Relaxed surfaces of TiTe3 (P21/m)

Miller indices refer to the conventional cell with roughly a = 6.0 Å, b = 3.8 Å, c = 10.3 Å, beta = 96.1°. A slab's termination, or an adsorbate's site, needn't be the most stable one. Unless it was free, the lattice is the bulk crystal's, which may come from another functional.

A (100) slab (12 Te and 4 Ti atoms), relaxed in RPBE:
16
Lattice="3.7563 0 0 0 10.0677 0 0 0 25.215" pbc="T T F"
Te 0.939 2.229 6.934
Te 0.939 5.719 8.19
Ti 2.817 3.631 8.581
Te 2.817 8.357 9.379
Te 0.939 1.863 9.73
Ti 0.939 6.963 10.991
Te 2.817 4.826 11.245
Te 2.817 8.758 12.159
Te 0.939 2.216 13.056
Te 0.939 6.148 13.97
Ti 2.817 4.011 14.224
Te 2.817 9.111 15.485
Te 0.939 2.617 15.836
Ti 0.939 7.342 16.634
Te 2.817 5.255 17.025
Te 2.817 8.744 18.281

A (100) slab with H added as an adsorbate (1 H, 24 Te and 8 Ti atoms), relaxed in RPBE with the first 22 atoms held:
33
Lattice="7.5126 0 0 0 10.0677 0 0 0 25.215" pbc="T T F"
Te 0.939 2.229 5.684
Te 4.695 2.229 5.684
Te 0.939 5.719 6.94
Te 4.695 5.719 6.94
Ti 2.817 3.631 7.331
Ti 6.574 3.631 7.331
Te 2.817 8.357 8.129
Te 6.574 8.357 8.129
Te 0.939 1.863 8.48
Te 4.695 1.863 8.48
Ti 0.939 6.963 9.741
Ti 4.695 6.963 9.741
Te 2.817 4.826 9.995
Te 6.574 4.826 9.995
Te 2.817 8.758 10.909
Te 6.574 8.758 10.909
Te 0.939 2.216 11.806
Te 4.695 2.216 11.806
Te 0.939 6.148 12.72
Te 4.695 6.148 12.72
Ti 2.817 4.011 12.974
Ti 6.574 4.011 12.974
Te 2.814 9.042 14.25
Te 6.578 9.064 14.227
Te 0.948 2.625 14.587
Te 4.694 2.616 14.583
Ti 4.665 7.382 15.446
Ti 0.975 7.375 15.451
Te 2.816 5.203 15.709
Te 6.569 5.288 15.763
Te 6.577 8.915 16.994
Te 2.829 8.049 17.646
H 2.844 6.64 18.586

A (100) slab (24 Te and 8 Ti atoms), relaxed in RPBE with the first 22 atoms held:
32
Lattice="7.5126 0 0 0 10.0677 0 0 0 25.215" pbc="T T F"
Te 0.939 2.229 5.684
Te 4.695 2.229 5.684
Te 0.939 5.719 6.94
Te 4.695 5.719 6.94
Ti 2.817 3.631 7.331
Ti 6.574 3.631 7.331
Te 2.817 8.357 8.129
Te 6.574 8.357 8.129
Te 0.939 1.863 8.48
Te 4.695 1.863 8.48
Ti 0.939 6.963 9.741
Ti 4.695 6.963 9.741
Te 2.817 4.826 9.995
Te 6.574 4.826 9.995
Te 2.817 8.758 10.909
Te 6.574 8.758 10.909
Te 0.939 2.216 11.806
Te 4.695 2.216 11.806
Te 0.939 6.148 12.72
Te 4.695 6.148 12.72
Ti 2.817 4.011 12.974
Ti 6.574 4.011 12.974
Te 2.814 9.039 14.154
Te 6.571 9.146 14.244
Te 0.973 2.697 14.634
Te 4.662 2.698 14.635
Ti 0.972 7.412 15.427
Ti 4.656 7.412 15.428
Te 6.57 5.329 15.734
Te 2.816 5.243 16.065
Te 6.571 8.918 17.005
Te 2.815 7.683 17.593
